Relaxed structures: amorphous Ga0.8Ge0.2O1.6 on GaN

The learned potential PET-MAD made the insulator by melting and quenching. DFT then relaxed each cell, the stacks only partly.

A periodic stack with two interfaces, and hydrogen caps where the channel is cut (Ga160Ge10H18N120O89), relaxed in r2SCAN:
397
Lattice="9.5674 5.5237 0 -9.5674 5.5237 0 0 0 48.0849" pbc="T T T"
Ga -1.559 2.737 0.045
Ga 1.65 8.216 0.019
Ga -4.705 8.278 0.035
Ga -1.513 8.251 0.028
Ga -3.177 5.48 0.079
Ga -0.018 11.013 0.125
Ga 6.414 5.527 0.16
N 0.074 1.856 0.625
N -4.822 4.607 0.581
N 1.692 4.597 0.605
N -6.321 7.34 0.572
N -3.131 7.329 0.65
N 0.051 7.281 0.623
N 3.292 7.316 0.596
N 1.598 10.072 0.633
N -3.15 1.862 0.694
N -1.579 4.574 0.656
N 4.817 4.577 0.668
N -1.59 10.067 0.722
Ga -3.189 1.855 2.615
Ga 0.013 1.853 2.589
Ga -4.801 4.603 2.553
Ga -1.588 4.602 2.595
Ga 1.613 4.607 2.555
Ga 4.775 4.601 2.601
Ga 0.009 7.349 2.575
Ga -6.374 7.357 2.552
Ga -3.181 7.363 2.599
Ga 3.212 7.35 2.557
Ga -1.596 10.114 2.639
Ga 1.604 10.117 2.581
N 0 0 3.237
N -4.784 2.762 3.237
N -1.595 2.762 3.237
N 1.595 2.762 3.237
N 4.784 2.762 3.237
N -6.378 5.524 3.237
N -3.189 5.524 3.237
N 0 5.524 3.237
N 3.189 5.524 3.237
N 6.378 5.524 3.237
N -1.595 8.286 3.237
N 1.595 8.286 3.237
Ga 0 0 5.194
Ga -4.784 2.762 5.194
Ga -1.595 2.762 5.194
Ga 1.595 2.762 5.194
Ga 4.784 2.762 5.194
Ga -6.378 5.524 5.194
Ga -3.189 5.524 5.194
Ga 0 5.524 5.194
Ga 3.189 5.524 5.194
Ga 6.378 5.524 5.194
Ga -1.595 8.286 5.194
Ga 1.595 8.286 5.194
N -3.189 1.841 5.835
N 0 1.841 5.835
N 3.189 1.841 5.835
N -7.973 4.603 5.835
N -4.784 4.603 5.835
N -1.595 4.603 5.835
N 1.595 4.603 5.835
N 4.784 4.603 5.835
N 7.973 4.603 5.835
N -3.189 7.365 5.835
N 0 7.365 5.835
N 3.189 7.365 5.835
Ga -3.189 1.841 7.792
Ga 0 1.841 7.792
Ga 3.189 1.841 7.792
Ga -7.973 4.603 7.792
Ga -4.784 4.603 7.792
Ga -1.595 4.603 7.792
Ga 1.595 4.603 7.792
Ga 4.784 4.603 7.792
Ga 7.973 4.603 7.792
Ga -3.189 7.365 7.792
Ga 0 7.365 7.792
Ga 3.189 7.365 7.792
N 0 0 8.432
N -4.784 2.762 8.432
N -1.595 2.762 8.432
N 1.595 2.762 8.432
N 4.784 2.762 8.432
N -6.378 5.524 8.432
N -3.189 5.524 8.432
N 0 5.524 8.432
N 3.189 5.524 8.432
N 6.378 5.524 8.432
N -1.595 8.286 8.432
N 1.595 8.286 8.432
Ga 0 0 10.389
Ga -4.784 2.762 10.389
Ga -1.595 2.762 10.389
Ga 1.595 2.762 10.389
Ga 4.784 2.762 10.389
Ga -6.378 5.524 10.389
Ga -3.189 5.524 10.389
Ga 0 5.524 10.389
Ga 3.189 5.524 10.389
Ga 6.378 5.524 10.389
Ga -1.595 8.286 10.389
Ga 1.595 8.286 10.389
N -3.189 1.841 11.029
N 0 1.841 11.029
N 3.189 1.841 11.029
N -7.973 4.603 11.029
N -4.784 4.603 11.029
N -1.595 4.603 11.029
N 1.595 4.603 11.029
N 4.784 4.603 11.029
N 7.973 4.603 11.029
N -3.189 7.365 11.029
N 0 7.365 11.029
N 3.189 7.365 11.029
H -3.189 1.841 12.049
H 0 1.841 12.049
H 3.189 1.841 12.049
H -7.973 4.603 12.049
H -1.595 4.603 12.049
H 4.784 4.603 12.049
H -3.189 7.365 12.049
H 0 7.365 12.049
H 3.189 7.365 12.049
H -3.189 1.841 16.009
H 0 1.841 16.009
H 3.189 1.841 16.009
H -7.973 4.603 16.009
H -1.595 4.603 16.009
H 4.784 4.603 16.009
H -3.189 7.365 16.009
H 0 7.365 16.009
H 3.189 7.365 16.009
N -3.189 1.841 17.029
N 0 1.841 17.029
N 3.189 1.841 17.029
N -7.973 4.603 17.029
N -4.784 4.603 17.029
N -1.595 4.603 17.029
N 1.595 4.603 17.029
N 4.784 4.603 17.029
N 7.973 4.603 17.029
N -3.189 7.365 17.029
N 0 7.365 17.029
N 3.189 7.365 17.029
Ga 0 0 17.669
Ga -4.784 2.762 17.669
Ga -1.595 2.762 17.669
Ga 1.595 2.762 17.669
Ga 4.784 2.762 17.669
Ga -6.378 5.524 17.669
Ga -3.189 5.524 17.669
Ga 0 5.524 17.669
Ga 3.189 5.524 17.669
Ga 6.378 5.524 17.669
Ga -1.595 8.286 17.669
Ga 1.595 8.286 17.669
N 0 0 19.626
N -4.784 2.762 19.626
N -1.595 2.762 19.626
N 1.595 2.762 19.626
N 4.784 2.762 19.626
N -6.378 5.524 19.626
N -3.189 5.524 19.626
N 0 5.524 19.626
N 3.189 5.524 19.626
N 6.378 5.524 19.626
N -1.595 8.286 19.626
N 1.595 8.286 19.626
Ga -3.189 1.841 20.266
Ga 0 1.841 20.266
Ga 3.189 1.841 20.266
Ga -7.973 4.603 20.266
Ga -4.784 4.603 20.266
Ga -1.595 4.603 20.266
Ga 1.595 4.603 20.266
Ga 4.784 4.603 20.266
Ga 7.973 4.603 20.266
Ga -3.189 7.365 20.266
Ga 0 7.365 20.266
Ga 3.189 7.365 20.266
N -3.189 1.841 22.223
N 0 1.841 22.223
N 3.189 1.841 22.223
N -7.973 4.603 22.223
N -4.784 4.603 22.223
N -1.595 4.603 22.223
N 1.595 4.603 22.223
N 4.784 4.603 22.223
N 7.973 4.603 22.223
N -3.189 7.365 22.223
N 0 7.365 22.223
N 3.189 7.365 22.223
Ga 0 0 22.863
Ga -4.784 2.762 22.863
Ga -1.595 2.762 22.863
Ga 1.595 2.762 22.863
Ga 4.784 2.762 22.863
Ga -6.378 5.524 22.863
Ga -3.189 5.524 22.863
Ga 0 5.524 22.863
Ga 3.189 5.524 22.863
Ga 6.378 5.524 22.863
Ga -1.595 8.286 22.863
Ga 1.595 8.286 22.863
N 0 0 24.82
N -4.784 2.762 24.82
N -1.595 2.762 24.82
N 1.595 2.762 24.82
N 4.784 2.762 24.82
N -6.378 5.524 24.82
N -3.189 5.524 24.82
N 0 5.524 24.82
N 3.189 5.524 24.82
N 6.378 5.524 24.82
N -1.595 8.286 24.82
N 1.595 8.286 24.82
Ga -3.189 1.85 25.446
Ga -4.793 4.606 25.436
Ga -1.592 4.604 25.439
Ga 1.588 10.118 25.439
Ga -0.003 1.842 25.455
Ga 3.19 1.849 25.462
Ga 1.604 4.603 25.465
Ga 4.781 4.614 25.531
Ga 7.95 4.599 25.511
Ga -3.193 7.382 25.469
Ga -0.004 7.38 25.469
Ga 3.176 7.362 25.466
N -0.04 1.838 27.403
N -3.214 1.933 27.378
N 3.164 1.867 27.41
N -4.842 4.642 27.385
N -1.602 4.64 27.389
N 1.594 4.604 27.412
N -3.229 7.406 27.415
N -0.025 7.412 27.412
N 3.142 7.383 27.406
N 1.544 10.119 27.375
N 7.88 4.617 27.511
N 4.765 4.651 27.553
Ga -3.224 5.564 27.93
Ga -1.605 2.8 28.03
Ga 1.559 2.772 28.043
Ga -6.463 5.544 27.97
Ga 9.525 5.502 27.994
Ga 0.012 5.562 27.953
Ga 4.721 8.317 27.965
Ga 4.754 2.771 28.123
Ga 1.566 8.311 28.088
Ga 3.137 5.565 28.182
Ga 6.333 5.665 28.174
Ga -1.634 8.269 28.178
O -5.1 2.973 29.846
O -3.218 5.25 29.76
O -6.583 5.385 29.846
O 0.029 5.55 29.819
O 0.033 10.988 29.846
O 1.495 2.483 29.869
O -1.263 3.001 29.901
O 6.366 6.469 29.877
O -1.74 7.786 29.926
O 2.94 5.814 29.973
O -5.039 7.994 29.951
O 1.421 8.336 29.971
Ga -1.534 4.799 30.458
Ga -0.099 1.636 30.647
Ga -4.861 4.782 30.598
Ga 1.427 6.52 30.659
Ga 2.907 1.735 30.877
Ge 5.471 7.503 30.958
Ga 1.305 10.046 30.954
O 6.589 4.304 31.397
Ga -4.323 8.529 31.595
Ga -1.631 8.502 31.554
O -3.757 3.634 31.768
O -5.295 6.14 31.83
O 1.317 0.986 31.912
O -1.229 1.23 32.181
O 3.502 3.188 32.181
O -1.517 5.288 32.213
O -0.055 9.193 32.164
O 5.294 6.614 32.433
O 1.024 6.508 32.493
O 2.5 9.542 32.473
Ga 6.865 5.678 32.6
O -3.034 7.748 32.783
Ga -3.049 4.634 33.153
Ga 1.233 8.292 33.194
Ga -6.126 5.419 33.328
Ga 0.118 1.532 33.474
O 0.74 3.362 33.46
Ga -0.128 5.122 33.528
Ga 2.613 3.156 33.743
O 7.172 4.714 34.249
O -4.493 5.104 34.178
O -6.895 6.87 34.236
O -1.789 4.278 34.396
Ga -2.791 8.256 34.594
O -1.116 7.627 34.711
O -1.387 1.788 34.787
O -9.146 5.622 34.838
O 1.506 8.257 34.947
O 2.656 4.239 35.171
O 0.41 5.602 35.291
Ge 8.238 5.664 35.397
Ge 0.264 7.356 35.765
O -3.578 2.347 35.911
Ge -2.163 3.356 35.876
Ga -7.606 6.222 35.908
O -3.964 7.529 35.869
Ga -4.491 5.694 36.018
Ga 0.861 3.949 36.26
O -6.204 5.203 36.32
O 3.315 6.789 36.492
Ge 3.365 5.076 36.613
O -3.013 4.83 36.721
O 1.538 2.201 36.81
O -0.778 3.468 36.903
O 4.914 4.397 36.883
O 7.992 5.101 36.954
Ga 4.693 7.728 37.169
O -0.003 7.852 37.374
O 1.979 4.606 37.633
Ga -4.437 8.245 37.698
Ga 6.87 5.223 38.409
O -4.26 6.385 38.473
O 5.543 6.552 38.52
O -4.886 3.428 38.566
Ga -2.871 5.077 38.57
Ga 1.777 2.882 38.663
O -3.114 8.981 38.754
O 3.601 2.685 38.935
Ge 0.617 8.218 39.022
O 1.629 9.656 39.019
O -2.392 3.384 39.431
O -1.709 6.218 39.405
O 0.942 1.39 39.506
O 0.354 3.771 39.606
O 7.931 6.095 39.635
O 1.275 6.722 39.584
Ge -3.908 2.434 39.657
Ga -0.783 2.31 40.025
Ga -5.253 6.847 40.025
O -0.706 8.736 40.017
Ga -0.036 5.545 40.091
Ga -2.346 7.968 40.149
Ge -8.017 5.402 40.262
O -6.398 5.734 40.804
O -3.922 7.487 41.168
Ga 8.282 5.352 41.332
O 5.37 7.692 41.308
O 7.014 4.068 41.615
O 0.499 10.659 41.614
O -1.34 1.82 41.795
O -0.563 5.516 41.781
Ga -2.883 2.438 42.596
Ga -3.669 8.626 42.706
Ga -0.025 5.411 43.432
O -3.761 3.749 43.686
O 4.548 3.846 43.869
O -2.614 7.575 43.855
O 3.12 7.646 43.855
O 1.338 4.186 43.995
O 6.283 6.834 44.063
O 0.225 7.154 44.096
O -1.187 4.118 44.192
O 7.412 4.586 44.431
O 0.02 1.572 44.549
Ga 4.761 7.902 44.54
Ga -1.011 8.672 44.547
O 0.763 9.556 44.451
Ge 1.671 8.026 44.707
Ga 2.881 3.97 44.952
Ge 0.121 3.328 45.264
Ga -2.77 3.966 45.285
Ga 5.572 4.547 45.335
Ga -8.456 5.724 45.332
Ga 7.823 6.304 45.281
Ga -3.052 7.199 45.593
O 1.789 2.812 46.116
O 3.704 5.137 46.097
O -6.855 5.536 46.13
O -1.587 2.668 46.231
O -4.373 3.031 46.2
O 0.067 4.839 46.295
O -3.124 5.516 46.257
O -1.489 7.993 46.269
O -4.307 8.373 46.27
O 9.199 5.461 46.43
O 6.371 5.761 46.443
O 1.903 7.738 46.374
Ga -6.436 5.502 47.915
Ga 3.28 5.489 47.949
Ga -4.719 2.76 48.006
Ga 1.684 2.773 48.024
Ga 0.049 5.43 48.003

A periodic stack with two interfaces, and hydrogen caps where the channel is cut (Ga160Ge10H18N120O89), relaxed in r2SCAN:
397
Lattice="9.5674 5.5237 0 -9.5674 5.5237 0 0 0 48.5239" pbc="T T T"
Ga -1.583 2.777 0.049
Ga -6.379 5.528 0.005
Ga -3.221 5.526 0.005
Ga 6.381 5.59 0.048
Ga -1.557 8.284 0.015
Ga -0.006 0.013 0.063
Ga 1.605 2.786 0.093
Ga 4.799 2.816 0.076
N 3.163 7.391 0.534
N -3.203 1.891 0.648
N -7.971 4.603 0.644
N -1.622 4.624 0.621
N 7.951 4.614 0.633
N 0.005 7.315 0.594
N -6.345 7.382 0.643
N -3.178 7.378 0.628
N -0.01 1.852 0.698
N -4.797 4.622 0.656
N 1.633 4.62 0.672
N 4.798 4.653 0.666
Ga 3.177 7.372 2.529
Ga -0.004 1.841 2.62
Ga -3.193 1.853 2.597
Ga -4.786 4.605 2.595
Ga -1.594 4.612 2.577
Ga 1.6 4.613 2.596
Ga 4.78 4.615 2.604
Ga 7.969 4.604 2.596
Ga -6.374 7.363 2.599
Ga -3.184 7.365 2.591
Ga 0.011 7.353 2.55
Ga 1.598 10.117 2.577
N 0 0 3.237
N -4.784 2.762 3.237
N -1.595 2.762 3.237
N 1.595 2.762 3.237
N 4.784 2.762 3.237
N -6.378 5.524 3.237
N -3.189 5.524 3.237
N 0 5.524 3.237
N 3.189 5.524 3.237
N 6.378 5.524 3.237
N -1.595 8.286 3.237
N 1.595 8.286 3.237
Ga 0 0 5.194
Ga -4.784 2.762 5.194
Ga -1.595 2.762 5.194
Ga 1.595 2.762 5.194
Ga 4.784 2.762 5.194
Ga -6.378 5.524 5.194
Ga -3.189 5.524 5.194
Ga 0 5.524 5.194
Ga 3.189 5.524 5.194
Ga 6.378 5.524 5.194
Ga -1.595 8.286 5.194
Ga 1.595 8.286 5.194
N -3.189 1.841 5.835
N 0 1.841 5.835
N 3.189 1.841 5.835
N -7.973 4.603 5.835
N -4.784 4.603 5.835
N -1.595 4.603 5.835
N 1.595 4.603 5.835
N 4.784 4.603 5.835
N 7.973 4.603 5.835
N -3.189 7.365 5.835
N 0 7.365 5.835
N 3.189 7.365 5.835
Ga -3.189 1.841 7.792
Ga 0 1.841 7.792
Ga 3.189 1.841 7.792
Ga -7.973 4.603 7.792
Ga -4.784 4.603 7.792
Ga -1.595 4.603 7.792
Ga 1.595 4.603 7.792
Ga 4.784 4.603 7.792
Ga 7.973 4.603 7.792
Ga -3.189 7.365 7.792
Ga 0 7.365 7.792
Ga 3.189 7.365 7.792
N 0 0 8.432
N -4.784 2.762 8.432
N -1.595 2.762 8.432
N 1.595 2.762 8.432
N 4.784 2.762 8.432
N -6.378 5.524 8.432
N -3.189 5.524 8.432
N 0 5.524 8.432
N 3.189 5.524 8.432
N 6.378 5.524 8.432
N -1.595 8.286 8.432
N 1.595 8.286 8.432
Ga 0 0 10.389
Ga -4.784 2.762 10.389
Ga -1.595 2.762 10.389
Ga 1.595 2.762 10.389
Ga 4.784 2.762 10.389
Ga -6.378 5.524 10.389
Ga -3.189 5.524 10.389
Ga 0 5.524 10.389
Ga 3.189 5.524 10.389
Ga 6.378 5.524 10.389
Ga -1.595 8.286 10.389
Ga 1.595 8.286 10.389
N -3.189 1.841 11.029
N 0 1.841 11.029
N 3.189 1.841 11.029
N -7.973 4.603 11.029
N -4.784 4.603 11.029
N -1.595 4.603 11.029
N 1.595 4.603 11.029
N 4.784 4.603 11.029
N 7.973 4.603 11.029
N -3.189 7.365 11.029
N 0 7.365 11.029
N 3.189 7.365 11.029
H -3.189 1.841 12.049
H 0 1.841 12.049
H 3.189 1.841 12.049
H -7.973 4.603 12.049
H -1.595 4.603 12.049
H 4.784 4.603 12.049
H -3.189 7.365 12.049
H 0 7.365 12.049
H 3.189 7.365 12.049
H -3.189 1.841 16.009
H 0 1.841 16.009
H 3.189 1.841 16.009
H -7.973 4.603 16.009
H -1.595 4.603 16.009
H 4.784 4.603 16.009
H -3.189 7.365 16.009
H 0 7.365 16.009
H 3.189 7.365 16.009
N -3.189 1.841 17.029
N 0 1.841 17.029
N 3.189 1.841 17.029
N -7.973 4.603 17.029
N -4.784 4.603 17.029
N -1.595 4.603 17.029
N 1.595 4.603 17.029
N 4.784 4.603 17.029
N 7.973 4.603 17.029
N -3.189 7.365 17.029
N 0 7.365 17.029
N 3.189 7.365 17.029
Ga 0 0 17.669
Ga -4.784 2.762 17.669
Ga -1.595 2.762 17.669
Ga 1.595 2.762 17.669
Ga 4.784 2.762 17.669
Ga -6.378 5.524 17.669
Ga -3.189 5.524 17.669
Ga 0 5.524 17.669
Ga 3.189 5.524 17.669
Ga 6.378 5.524 17.669
Ga -1.595 8.286 17.669
Ga 1.595 8.286 17.669
N 0 0 19.626
N -4.784 2.762 19.626
N -1.595 2.762 19.626
N 1.595 2.762 19.626
N 4.784 2.762 19.626
N -6.378 5.524 19.626
N -3.189 5.524 19.626
N 0 5.524 19.626
N 3.189 5.524 19.626
N 6.378 5.524 19.626
N -1.595 8.286 19.626
N 1.595 8.286 19.626
Ga -3.189 1.841 20.266
Ga 0 1.841 20.266
Ga 3.189 1.841 20.266
Ga -7.973 4.603 20.266
Ga -4.784 4.603 20.266
Ga -1.595 4.603 20.266
Ga 1.595 4.603 20.266
Ga 4.784 4.603 20.266
Ga 7.973 4.603 20.266
Ga -3.189 7.365 20.266
Ga 0 7.365 20.266
Ga 3.189 7.365 20.266
N -3.189 1.841 22.223
N 0 1.841 22.223
N 3.189 1.841 22.223
N -7.973 4.603 22.223
N -4.784 4.603 22.223
N -1.595 4.603 22.223
N 1.595 4.603 22.223
N 4.784 4.603 22.223
N 7.973 4.603 22.223
N -3.189 7.365 22.223
N 0 7.365 22.223
N 3.189 7.365 22.223
Ga 0 0 22.863
Ga -4.784 2.762 22.863
Ga -1.595 2.762 22.863
Ga 1.595 2.762 22.863
Ga 4.784 2.762 22.863
Ga -6.378 5.524 22.863
Ga -3.189 5.524 22.863
Ga 0 5.524 22.863
Ga 3.189 5.524 22.863
Ga 6.378 5.524 22.863
Ga -1.595 8.286 22.863
Ga 1.595 8.286 22.863
N 0 0 24.82
N -4.784 2.762 24.82
N -1.595 2.762 24.82
N 1.595 2.762 24.82
N 4.784 2.762 24.82
N -6.378 5.524 24.82
N -3.189 5.524 24.82
N 0 5.524 24.82
N 3.189 5.524 24.82
N 6.378 5.524 24.82
N -1.595 8.286 24.82
N 1.595 8.286 24.82
Ga -6.393 7.352 25.442
Ga -3.182 7.366 25.427
Ga -3.181 1.845 25.477
Ga 0 1.845 25.478
Ga -4.794 4.598 25.457
Ga -1.594 4.59 25.467
Ga 1.601 4.6 25.48
Ga 4.788 4.619 25.459
Ga 7.976 4.608 25.489
Ga -0.003 7.361 25.46
Ga 3.202 7.363 25.532
Ga 1.585 10.128 25.459
N -3.155 1.839 27.407
N 0.013 1.853 27.415
N -4.806 4.597 27.396
N -1.614 4.577 27.427
N 1.606 4.591 27.435
N 4.801 4.615 27.401
N -6.407 7.311 27.379
N -0.018 7.333 27.419
N -3.178 7.366 27.367
N 1.559 10.103 27.391
N -1.579 10.119 27.462
N 3.222 7.363 27.595
Ga -4.81 8.269 27.857
Ga -3.213 5.519 27.956
Ga -0.008 5.479 28.03
Ga -1.604 8.28 28.043
Ga 1.553 8.282 28.036
Ga 0.014 0.019 28.102
Ga -1.582 2.745 28.123
Ga 1.608 2.743 28.067
Ga -6.408 5.47 28.052
Ga 6.385 5.537 28.084
Ga -4.678 2.799 28.156
Ga 3.202 5.464 28.183
O -4.881 8.067 29.688
O -3.359 5.738 29.804
O 0.09 0.311 29.921
O 1.858 2.724 29.934
O -3.974 3.065 29.851
O -6.689 5.202 29.864
O -0.083 5.51 29.883
O 6.599 5.768 29.89
O -1.735 8.024 29.948
O 1.016 8.446 29.873
O -1.254 2.742 29.977
O 3.37 5.056 29.963
Ga -0.171 7.194 30.645
Ga -3.402 7.48 30.583
Ge 3.462 3.455 30.77
Ga -1.341 0.991 30.902
Ge -3.492 4.347 30.932
Ge 2.173 9.458 30.941
Ga 1.571 1.122 31.086
Ga -0.309 3.903 31.126
Ga 5.599 5.538 31.465
O 2.941 8.075 31.567
O 4.852 3.929 31.818
O 3.104 2.022 31.925
O -1.969 4.578 31.888
O 0.082 1.964 32.097
O 1.098 4.521 32.146
O -8.055 5.047 32.074
O -4.686 4.504 32.151
O 7.309 5.779 32.32
O -3.533 6.95 32.294
O -0.367 6.912 32.469
O 5.087 6.834 32.658
Ga 4.279 8.431 32.819
Ga -5.189 7.199 33.246
Ga -2.04 6.257 33.267
Ge 0.666 5.626 33.397
Ga 0.37 1.674 33.963
Ga 6.556 6.603 33.952
O 1.974 6.225 34.3
O 3.306 8.957 34.276
O -0.782 5.211 34.375
O -7.655 6.357 34.523
O -1.179 0.981 34.647
O 4.295 2.944 34.557
O -5.121 5.818 34.589
O -2.654 7.368 34.638
O -3.547 2.713 34.662
O 1.01 3.252 34.868
O 5.616 5.339 35.031
Ge -6.761 4.964 35.054
Ga 6.218 3.611 35.299
Ga 2.347 7.668 35.295
O 1.265 9.149 35.494
Ga 2.774 3.125 35.606
Ga -3.86 6.489 35.808
Ga -0.282 4.085 35.993
O -1.753 9.757 36.228
Ga -3.186 3.193 36.361
Ga 8.141 6.29 36.507
O -1.392 2.751 36.613
O 3.269 4.586 36.617
O 3.563 7.453 36.624
O -3.018 5.14 36.669
Ga 4.621 5.889 36.737
O -6.451 5.022 36.828
O -3.801 8.065 36.814
Ga 0.003 9.409 36.757
O 0.216 0.162 37.278
O 2.586 2.27 37.256
O 0.295 5.03 37.36
O 6.47 6.307 37.358
Ga -5.938 3.44 37.942
Ga -7.63 6.209 37.853
O -0.498 8.06 37.869
O -4.1 3.244 37.959
Ga -2.332 8.236 37.997
Ga 3.228 3.88 38.416
Ga -3.34 5.07 38.556
O 4.384 5.437 38.648
O 2.043 8.869 38.775
Ga 0.145 4.775 39.147
Ga 6.16 5.63 39.111
O -2.882 6.81 39.111
O -5.194 5.098 39.178
O 6.694 3.876 39.335
O -1.875 4.107 39.394
Ga 0.599 7.89 39.457
O 1.669 3.689 39.598
O 4.054 2.726 39.717
O -7.818 6.34 39.7
O 0.413 6.245 40.094
O 7.06 6.754 40.216
Ga -3.775 7.97 40.319
Ge -2.594 2.922 40.536
Ga 2.489 2.314 40.63
O -0.036 9.167 40.58
Ga -8.512 4.987 40.793
Ge -5.148 4.783 40.903
O -4.248 3.285 41.052
O -4.174 6.129 41.487
O -6.732 4.616 41.671
O -1.612 3.325 41.934
O -3.725 8.631 42.061
O 0.619 0.539 42.257
O 3.054 1.884 42.373
Ga -4.651 7.116 42.995
Ga -7.174 5.76 43.158
Ge -1.997 3.266 43.61
Ga -2.877 9.28 43.582
Ga -0.401 0.514 43.821
O -2.065 1.525 44.127
O -5.457 5.753 44.12
O -1.215 9.848 44.236
O 5.261 4.689 44.327
O -3.245 7.545 44.251
O -0.763 4.156 44.428
O -3.525 3.575 44.481
O -8.235 5.041 44.543
O 0.531 1.907 44.753
Ga -4.822 4.766 45.632
Ga -3.13 2.12 45.776
Ge -0.003 3.335 45.842
Ga -0.08 9.304 45.775
Ge 4.879 4.764 45.991
Ga -8.01 6.291 45.974
Ga -3.08 7.444 46.03
O 3.38 5.295 46.639
O 1.245 8.356 46.562
O -1.541 2.628 46.704
O -4.566 3.087 46.655
O 5.159 3.116 46.739
O 0.15 4.857 46.734
O -6.372 5.549 46.672
O -3.511 5.778 46.661
O 6.133 5.905 46.677
O -1.586 8.309 46.659
O 1.465 2.511 46.821
O 0.024 10.955 46.753
Ga 1.543 8.305 48.341
Ga 0.026 5.455 48.435
Ga -4.805 2.806 48.486
Ga 3.186 5.529 48.463
